Relaxed point defects in LaPd15Ca4 (P4/mmm)

Each is one defect in a periodic cell, named by the atoms that it adds and removes. Nearby atoms may have rearranged, and its site needn't be the most stable one. Unless it was free, the lattice is the bulk crystal's, which may come from another functional.

One interstitial H atom (Ca16HLa4Pd60), relaxed in r2SCAN with the lattice free:
81
Lattice="8.2549 -0.0003 0.0002 8.2546 8.2546 0.0005 20.637 20.637 20.4557" pbc="T T T"
Pd 2.046 2.044 0
Pd 6.174 2.044 0.003
Pd 10.301 6.171 0.003
Pd 6.174 4.109 2.113
Pd 10.301 4.107 2.113
Pd 8.236 6.172 2.112
Pd 12.366 6.171 2.113
Pd 10.301 8.235 2.112
Pd 14.429 8.234 2.112
Pd 12.364 10.299 2.113
Pd 16.492 10.299 2.113
Pd 10.301 6.172 4.149
Pd 10.301 10.299 4.149
Pd 14.429 10.299 4.149
Pd 6.174 6.172 4.152
Ca 8.237 8.235 4.168
Ca 12.365 8.235 4.168
Ca 12.365 12.363 4.169
Ca 16.492 12.363 4.168
Pd 10.301 8.235 6.179
Pd 14.428 8.235 6.182
Pd 12.365 10.299 6.179
Pd 16.492 10.299 6.179
Pd 14.428 12.362 6.182
Pd 18.556 12.362 6.18
Pd 16.492 14.426 6.182
Pd 20.619 14.426 6.182
Pd 10.301 10.299 8.198
Pd 14.428 10.299 8.2
Ca 12.364 12.362 8.195
Ca 16.492 12.361 8.195
Pd 14.428 14.426 8.201
Pd 18.556 14.425 8.2
Ca 16.493 16.491 8.195
Ca 20.618 16.49 8.196
Pd 14.428 12.362 10.211
Pd 18.557 12.36 10.213
Pd 16.493 14.426 10.209
Pd 20.619 14.426 10.211
Pd 18.556 16.489 10.214
Pd 22.683 16.491 10.209
Pd 20.617 18.555 10.213
Pd 24.746 18.553 10.215
Ca 12.369 12.367 12.234
Ca 16.489 12.372 12.229
Pd 14.428 14.426 12.228
Pd 18.558 14.426 12.224
Ca 16.484 16.482 12.228
Ca 20.629 16.487 12.23
Pd 18.558 18.556 12.215
Pd 22.683 18.556 12.224
Pd 16.488 14.425 14.256
Pd 20.619 14.427 14.255
Pd 18.562 16.457 14.256
Pd 22.682 16.486 14.257
Pd 20.649 18.555 14.26
Pd 24.714 18.56 14.256
Pd 22.684 20.617 14.255
Pd 26.812 20.647 14.26
H 18.288 18.286 14.492
Ca 16.48 16.478 16.286
Ca 20.633 16.481 16.284
Pd 18.562 18.56 16.321
Pd 22.683 18.555 16.304
Ca 20.631 20.628 16.279
Ca 24.737 20.63 16.284
Pd 22.683 22.681 16.294
Pd 26.812 22.681 16.305
Pd 20.621 18.555 18.336
Pd 24.745 18.554 18.338
Pd 22.683 20.618 18.342
Pd 26.812 20.618 18.337
Pd 24.747 22.681 18.344
Pd 28.875 22.681 18.342
Pd 26.811 24.742 18.339
Pd 30.938 24.745 18.344
La 24.748 24.745 20.454
La 28.874 24.745 20.453
Pd 26.811 26.808 20.452
La 28.874 28.872 20.452
La 33.002 28.872 20.453
